Relaxed structures: Im-3m Mo(110) on I41/amd WB(001)

7 cells of Mo(110) on 5 of WB(001), with [1-10] along [1-10]; the film is strained by +0.2% and −0.8% in the plane and +0.3% along its normal. The learned potential PET-MAD placed the film on the substrate, for up to three pairs of terminations. DFT then relaxed up to 6 Å on each side of the interface, with the rest of the substrate held and the rest of the film rigid, and the same atoms of each slab alone.

The interface (B30Mo42W30), relaxed in r2SCAN+rVV10:
102
Lattice="3.1234 3.1234 0 -9.3701 6.2467 0 0 0 38.4" pbc="T T F"
B -1.562 3.122 7.103
B 1.561 3.122 7.103
B -7.809 6.245 7.103
B -4.686 6.245 7.103
B -1.562 6.245 7.103
W -0.001 1.559 7.589
W -6.247 4.683 7.589
W -3.124 4.683 7.589
W -0.001 4.683 7.589
W -6.247 7.806 7.589
W -1.563 3.121 9.408
W 1.561 3.121 9.408
W -7.809 6.244 9.408
W -4.686 6.244 9.408
W -1.563 6.244 9.408
B -0.002 1.56 10.041
B -6.249 4.683 10.041
B -3.126 4.683 10.041
B -0.002 4.683 10.041
B -6.249 7.807 10.041
B -1.563 1.56 11.128
B 1.561 1.56 11.128
B -4.686 4.684 11.128
B -1.563 4.684 11.128
B -4.686 7.807 11.128
W -3.125 3.122 11.824
W -0.002 3.122 11.824
W 3.121 3.122 11.824
W -6.249 6.246 11.824
W -3.125 6.246 11.824
W -1.564 1.557 13.605
W 1.557 1.558 13.607
W -4.685 4.687 13.606
W -1.564 4.684 13.604
W -4.686 7.806 13.607
B -3.126 3.122 14.303
B -0.004 3.12 14.305
B 3.118 3.122 14.306
B -6.248 6.244 14.306
B -3.122 6.245 14.305
B -0.003 4.681 15.347
B -6.251 7.805 15.345
B -0.005 1.558 15.353
B -6.246 4.683 15.35
B -3.125 4.685 15.352
W -4.679 3.123 16.046
W -1.569 3.119 16.043
W -7.813 6.242 16.046
W -4.684 6.248 16.049
W 1.552 3.117 16.051
W 0.001 1.569 17.844
W -6.243 4.668 17.841
W -3.135 4.689 17.841
W 0 4.674 17.833
W -6.258 7.811 17.831
B -1.562 3.141 18.4
B -7.795 6.25 18.404
B -4.737 6.217 18.429
B -1.584 6.197 18.42
B 1.607 3.17 18.451
Mo -1.483 4.595 20.247
Mo -1.857 1.857 20.273
Mo -4.187 4.178 20.326
Mo -6.351 6.343 20.253
Mo -3.649 6.775 20.334
Mo -5.978 9.085 20.272
Mo 0.761 2.34 20.368
Mo -3.026 3.014 22.501
Mo -0.348 3.472 22.517
Mo -5.262 5.248 22.538
Mo -2.583 5.683 22.538
Mo -7.489 7.477 22.514
Mo -4.812 7.925 22.502
Mo -0.79 0.79 22.554
Mo -1.909 1.904 24.746
Mo -4.144 4.13 24.748
Mo -1.467 4.578 24.748
Mo -6.373 6.36 24.746
Mo -3.697 6.809 24.749
Mo -5.927 9.042 24.746
Mo 0.767 2.348 24.753
Mo -0.797 0.786 26.982
Mo -3.028 3.017 26.982
Mo -0.351 3.463 26.982
Mo -5.259 5.248 26.982
Mo -2.581 5.694 26.982
Mo -7.49 7.479 26.982
Mo -4.812 7.925 26.982
Mo -1.908 1.901 29.209
Mo 0.769 2.347 29.209
Mo -4.139 4.132 29.209
Mo -1.462 4.578 29.209
Mo -6.37 6.363 29.209
Mo -3.693 6.809 29.209
Mo -5.924 9.04 29.209
Mo -0.793 0.787 31.345
Mo -3.024 3.018 31.345
Mo -0.347 3.464 31.345
Mo -5.255 5.249 31.345
Mo -2.578 5.695 31.345
Mo -7.486 7.48 31.345
Mo -4.809 7.926 31.345

The strained slab of Im-3m Mo(110) alone (Mo42), relaxed in r2SCAN+rVV10:
42
Lattice="3.1234 3.1234 0 -9.3701 6.2467 0 0 0 24" pbc="T T F"
Mo -1.925 1.893 6.492
Mo 0.753 2.339 6.492
Mo -4.156 4.124 6.492
Mo -1.477 4.571 6.492
Mo -6.386 6.355 6.492
Mo -3.709 6.801 6.492
Mo -5.939 9.032 6.492
Mo -0.809 0.778 8.633
Mo -3.041 3.009 8.634
Mo -0.364 3.455 8.634
Mo -5.272 5.24 8.634
Mo -2.594 5.686 8.634
Mo -7.503 7.471 8.634
Mo -4.825 7.917 8.634
Mo -1.925 1.894 10.864
Mo 0.752 2.34 10.864
Mo -4.156 4.125 10.863
Mo -1.479 4.571 10.864
Mo -6.387 6.356 10.864
Mo -3.71 6.802 10.864
Mo -5.941 9.033 10.863
Mo -0.811 0.779 13.109
Mo -3.042 3.01 13.109
Mo -0.365 3.456 13.109
Mo -5.273 5.241 13.109
Mo -2.596 5.687 13.109
Mo -7.504 7.472 13.109
Mo -4.827 7.918 13.109
Mo -1.923 1.894 15.336
Mo 0.754 2.34 15.336
Mo -4.154 4.125 15.336
Mo -1.477 4.571 15.336
Mo -6.385 6.356 15.336
Mo -3.708 6.802 15.336
Mo -5.939 9.033 15.336
Mo -0.808 0.78 17.472
Mo -3.039 3.011 17.472
Mo -0.362 3.457 17.472
Mo -5.27 5.242 17.472
Mo -2.593 5.688 17.472
Mo -7.501 7.473 17.472
Mo -4.824 7.919 17.472
